Relaxed structures from a DFT study of the asymmetric 31° grain boundary (-1 1 -5)/(2 -1 4) in C54 TiSi2

They can include metastable forms and reference structures, such as a clean host or a free molecule. Learned potentials proposed many of the starting structures, and made any amorphous part.

A form of the boundary (152 Si and 76 Ti atoms), relaxed in r2SCAN:
228
Lattice="9.542 0 -0.0052 -3.4513 11.1948 0.0095 2.5295 -5.24 30.3006" pbc="T T T"
Si -0.473 8.537 0.039
Si 4.304 8.543 0.032
Si -0.52 3.904 0.459
Si 4.247 3.907 0.477
Ti -2.871 9.828 0.596
Ti 1.901 9.836 0.572
Ti 1.845 5.196 1.01
Ti 6.616 5.188 1.012
Si 2.961 -0.077 1.123
Si 7.728 -0.057 1.112
Si -0.568 6.485 1.495
Si 4.212 6.486 1.49
Si 0.637 1.171 1.638
Si 5.412 1.184 1.635
Si 1.9 7.736 1.986
Si 6.697 7.72 2.023
Ti 3.012 2.47 2.189
Ti 7.789 2.485 2.19
Ti -0.5 9.012 2.536
Ti 4.292 9.032 2.524
Si 0.61 3.748 2.708
Si 5.378 3.751 2.716
Si -2.866 10.317 3.118
Si 1.89 10.337 3.053
Si 3.079 5.012 3.262
Si 7.871 5.009 3.26
Si 2.976 0.34 3.6
Si 7.836 0.361 3.582
Ti 0.683 6.29 3.686
Ti 5.439 6.277 3.686
Ti 0.625 1.642 4.139
Ti 5.421 1.645 4.122
Si 3.067 7.572 4.19
Si -1.747 7.551 4.287
Si 3.009 2.925 4.704
Si 0.754 8.843 4.701
Si 5.496 8.819 4.743
Si 7.801 2.933 4.752
Si 0.648 4.199 5.204
Si 5.425 4.203 5.217
Ti 3.101 10.204 5.269
Ti -1.66 10.054 5.406
Si 4.16 0.204 5.759
Si 8.928 0.16 5.919
Ti 7.862 5.435 5.87
Ti 3.044 5.566 5.852
Si 5.587 6.773 6.074
Si 0.445 6.875 6.06
Si 1.845 1.461 6.328
Si 6.667 1.394 6.391
Si 2.905 8.185 6.513
Ti 4.325 2.632 6.975
Ti -0.462 2.589 7.12
Si 1.945 3.69 7.149
Ti 0.675 9.302 7.148
Si 6.721 3.674 7.24
Ti 5.478 9.1 7.224
Si -1.599 7.936 7.27
Si 5.246 0.332 8.099
Si 4.104 7.111 8.096
Si 2.836 0.417 8.221
Si 1.28 6.748 8.221
Si 8.701 0.184 8.365
Ti 6.348 6.078 8.366
Si -0.825 4.872 8.594
Si 1.254 -1.226 8.833
Ti 3.241 4.975 8.838
Ti 3.287 9.584 8.988
Si 5.52 3.804 9.287
Si 1.296 3.462 9.398
Si 8.044 2.552 9.594
Ti 0.301 8.764 9.631
Si 5.731 8.336 9.681
Ti 3.728 2.148 9.891
Si -1.551 7.124 10.108
Ti 0.874 1.101 10.19
Si 2.725 7.398 10.167
Si 6.213 0.834 10.298
Ti 0.806 5.798 10.584
Si 4.988 6.112 10.562
Si 8.469 -0.427 10.852
Si 3.23 -0.148 10.875
Ti 7.386 4.801 10.981
Si 3.202 4.461 11.249
Si 5.509 -1.362 11.269
Ti 1.345 -1.757 11.412
Si 0.205 3.525 11.591
Si 5.533 3.208 11.699
Ti 4.437 8.464 11.864
Si 0.277 8.128 12.007
Ti 7.9 1.905 12.117
Si 2.527 2.207 12.108
Si 6.839 7.142 12.36
Si 2.582 6.847 12.542
Ti 4.951 0.921 12.591
Si 0.752 0.583 12.719
Si -0.411 5.893 12.849
Ti 4.962 5.535 13.027
Si 7.346 -0.385 13.119
Si 3.065 -0.671 13.274
Ti 1.958 4.553 13.43
Si 7.361 4.243 13.493
Si 9.617 -1.664 13.632
Ti 5.467 -1.993 13.767
Si 4.352 3.25 13.935
Si 0.104 2.951 14.037
Ti -0.989 8.215 14.193
Si 4.402 7.863 14.328
Si 6.687 1.99 14.39
Ti 2.483 1.659 14.578
Si 1.393 6.916 14.731
Si 6.703 6.608 14.808
Ti 9.062 0.673 14.964
Si 4.9 0.349 15.071
Si 3.72 5.606 15.233
Ti -0.442 5.282 15.341
Si 1.917 -0.653 15.497
Si 7.228 -0.962 15.573
Ti 6.138 4.296 15.727
Si 1.933 3.965 15.915
Si 4.219 -1.908 15.977
Ti 9.61 -2.26 16.112
Si 8.516 3.004 16.268
Si 4.268 2.705 16.37
Ti 3.153 7.948 16.538
Si -0.997 7.619 16.673
Si 1.259 1.712 16.812
Ti 6.662 1.402 16.875
Si 5.555 6.626 17.031
Si 1.275 6.34 17.186
Ti 3.658 0.42 17.278
Si 9.031 0.062 17.456
Si 7.869 5.372 17.586
Ti 3.669 5.034 17.714
Si 6.039 -0.892 17.762
Si 1.781 -1.187 17.945
Si 6.093 3.747 18.197
Ti 0.721 4.05 18.188
Si 8.343 -2.173 18.298
Ti 4.183 -2.509 18.441
Si 3.087 2.746 18.606
Si 8.415 2.43 18.714
Ti 7.276 7.711 18.893
Si 3.112 7.316 19.036
Si 5.418 1.494 19.056
Ti 1.235 1.154 19.324
Si 5.39 6.103 19.429
Si 0.151 6.382 19.453
Si 3.633 -0.157 19.743
Ti 7.814 0.157 19.721
Si 2.408 5.121 20.007
Si 5.895 -1.443 20.138
Ti 7.746 4.854 20.115
Si 10.171 -1.169 20.196
Ti 4.892 3.807 20.414
Si 2.89 -2.381 20.624
Ti 8.319 -2.81 20.674
Si 0.576 3.403 20.71
Si 7.324 2.493 20.907
Si 3.1 2.15 21.018
Ti 5.334 -3.63 21.317
Ti 5.379 0.98 21.466
Si 7.366 7.181 21.472
Si 9.445 1.082 21.711
Ti 2.272 -0.123 21.939
Si -0.081 5.771 21.94
Si 7.34 -0.793 22.083
Si 5.784 5.537 22.084
Si 4.517 -1.157 22.208
Si 3.374 5.623 22.206
Si 10.219 -1.981 23.034
Ti 3.142 -3.145 23.08
Si 1.899 2.28 23.065
Ti 7.945 -3.347 23.157
Si 6.675 2.265 23.155
Ti 9.082 3.366 23.185
Ti 4.296 3.323 23.33
Si 5.715 -2.231 23.792
Si 1.953 4.56 23.914
Si 6.775 4.494 23.976
Si 8.175 -0.92 24.244
Si 3.033 -0.818 24.231
Ti 0.758 0.52 24.435
Si -0.308 5.795 24.386
Ti 5.576 0.389 24.453
Si 4.46 5.751 24.546
Ti 10.28 -4.099 24.899
Ti 5.519 -4.25 25.035
Si 3.195 1.752 25.088
Si 7.972 1.756 25.101
Si 3.124 -2.864 25.561
Si 7.866 -2.888 25.604
Si 0.819 3.022 25.553
Si 5.611 3.03 25.601
Si 10.367 -1.597 26.018
Si 5.554 -1.617 26.115
Ti 3.199 4.31 26.183
Ti 7.995 4.312 26.166
Ti 3.181 -0.322 26.619
Ti 7.937 -0.335 26.619
Si 0.784 5.594 26.723
Si 5.644 5.614 26.705
Si 0.749 0.945 27.045
Si 5.541 0.942 27.043
Si 11.486 -4.362 27.187
Si 6.73 -4.383 27.252
Si 3.242 2.204 27.589
Si 8.01 2.207 27.596
Ti 4.329 -3.078 27.781
Ti 9.12 -3.057 27.769
Ti 0.832 3.469 28.115
Ti 5.608 3.484 28.116
Si 1.923 -1.765 28.282
Si 6.721 -1.781 28.319
Si 3.208 4.771 28.67
Si 7.984 4.784 28.667
Si 4.408 -0.531 28.815
Si 9.189 -0.53 28.81
Si 0.892 6.011 29.193
Si 5.659 6.032 29.182
Ti 2.004 0.767 29.292
Ti 6.775 0.758 29.295
Ti 6.719 -3.881 29.733
Ti 11.491 -3.874 29.709
Si 4.373 2.048 29.828
Si 9.14 2.051 29.846
Si 4.316 -2.588 30.273
Si 9.093 -2.582 30.266
